Relaxed crystal structures

Ca4AlTi3Si4O19F (P-1), relaxed in r2SCAN:
{"group": "P-1", "cell": {"a": 5.418, "b": 7.016, "c": 19.793, "alpha": 89.07, "beta": 83.59, "gamma": 75.81}, "sites": [["Ca", "2i", 0.0874, 0.3293, 0.417], ["Ca", "2i", 0.1623, 0.4204, 0.8355], ["Ca", "2i", 0.3364, 0.0828, 0.6692], ["Ca", "2i", 0.4194, 0.1641, 0.0815], ["Al", "1a", 0, 0, 0], ["Al", "1c", 0, 0.5, 0], ["Ti", "1f", 0.5, 0, 0.5], ["Ti", "1h", 0.5, 0.5, 0.5], ["Ti", "2i", 0.2509, 0.2472, 0.2483], ["Ti", "2i", 0.2512, 0.7468, 0.2473], ["Si", "2i", 0.1019, 0.8289, 0.4193], ["Si", "2i", 0.1439, 0.9249, 0.8338], ["Si", "2i", 0.3508, 0.5818, 0.6717], ["Si", "2i", 0.3965, 0.6689, 0.0754], ["O", "2i", 0.0652, 0.2077, 0.1681], ["O", "2i", 0.0662, 0.7278, 0.6892], ["O", "2i", 0.0913, 0.1088, 0.7811], ["O", "2i", 0.0951, 0.7438, 0.3434], ["O", "2i", 0.1494, 0.0043, 0.9104], ["O", "2i", 0.158, 0.6448, 0.4718], ["O", "2i", 0.1611, 0.514, 0.2306], ["O", "2i", 0.1827, 0.0254, 0.563], ["O", "2i", 0.1861, 0.5358, 0.0736], ["O", "2i", 0.3097, 0.4631, 0.9423], ["O", "2i", 0.3122, 0.9608, 0.4206], ["O", "2i", 0.3278, 0.8617, 0.026], ["O", "2i", 0.3407, 0.9791, 0.265], ["O", "2i", 0.3445, 0.4968, 0.5958], ["O", "2i", 0.4025, 0.7497, 0.1523], ["O", "2i", 0.4068, 0.3978, 0.7241], ["O", "2i", 0.41, 0.2678, 0.4827], ["O", "2i", 0.4295, 0.7799, 0.8154], ["O", "2i", 0.4392, 0.2861, 0.3271], ["F", "2i", 0.0797, 0.2337, 0.018]]}

K2Ca4USi4O16 (P-1), relaxed in r2SCAN:
{"group": "P-1", "cell": {"a": 6.644, "b": 6.693, "c": 9.689, "alpha": 98.32, "beta": 93.77, "gamma": 112.22}, "sites": [["K", "2i", 0.3287, 0.6811, 0.9578], ["Ca", "2i", 0.2257, 0.9676, 0.3878], ["Ca", "2i", 0.2592, 0.5148, 0.5725], ["U", "1a", 0, 0, 0], ["Si", "2i", 0.2445, 0.4787, 0.2648], ["Si", "2i", 0.3268, 0.0827, 0.7116], ["O", "2i", 0.0797, 0.5533, 0.3545], ["O", "2i", 0.1433, 0.3491, 0.1043], ["O", "2i", 0.1608, 0.9293, 0.1354], ["O", "2i", 0.1625, 0.155, 0.6202], ["O", "2i", 0.257, 0.0207, 0.8631], ["O", "2i", 0.3527, 0.3564, 0.3605], ["O", "2i", 0.3748, 0.8942, 0.6125], ["O", "2i", 0.439, 0.7046, 0.2384]]}
